Relaxed structures: Mg2AsCl

Biaxial strain was applied to Mg2AsCl in the (0001) plane. Positive strain is tensile. Indices refer to the conventional cell of the ordered crystal (P3m1). The atoms and the rest of the lattice relaxed, so that the only stress is the imposed one.

Mg2AsCl (P3m1), -2.4% biaxial strain in the (0001) plane, relaxed in PBEsol (VASP):
{"group": "P3m1", "cell": {"a": 3.935, "c": 6.578}, "sites": [["As", "1b", "1/3", "2/3", 0.4572], ["Cl", "1a", 0, 0, 0.0046], ["Mg", "1a", 0, 0, 0.6335], ["Mg", "1c", "2/3", "1/3", 0.2533]]}

Mg2AsCl (P3m1), -1.2% biaxial strain in the (0001) plane, relaxed in PBEsol (VASP):
{"group": "P3m1", "cell": {"a": 3.984, "c": 6.536}, "sites": [["As", "1b", "1/3", "2/3", 0.4575], ["Cl", "1a", 0, 0, 0.005], ["Mg", "1a", 0, 0, 0.632], ["Mg", "1c", "2/3", "1/3", 0.2541]]}

Mg2AsCl (P3m1), +1.2% biaxial strain in the (0001) plane, relaxed in PBEsol (VASP):
{"group": "P3m1", "cell": {"a": 4.08, "c": 6.454}, "sites": [["As", "1b", "1/3", "2/3", 0.458], ["Cl", "1a", 0, 0, 0.0058], ["Mg", "1a", 0, 0, 0.6291], ["Mg", "1c", "2/3", "1/3", 0.2557]]}

Mg2AsCl (P3m1), +2.4% biaxial strain in the (0001) plane, relaxed in PBEsol (VASP):
{"group": "P3m1", "cell": {"a": 4.129, "c": 6.414}, "sites": [["As", "1b", "1/3", "2/3", 0.4582], ["Cl", "1a", 0, 0, 0.0062], ["Mg", "1a", 0, 0, 0.6277], ["Mg", "1c", "2/3", "1/3", 0.2565]]}

Mg2AsCl (P3m1), +2.4% biaxial strain in the (0001) plane, other dimensions held, relaxed in PBEsol (VASP):
{"group": "P3m1", "cell": {"a": 4.129, "c": 6.494}, "sites": [["As", "1b", "1/3", "2/3", 0.4578], ["Cl", "1a", 0, 0, 0.0046], ["Mg", "1a", 0, 0, 0.6284], ["Mg", "1c", "2/3", "1/3", 0.2577]]}
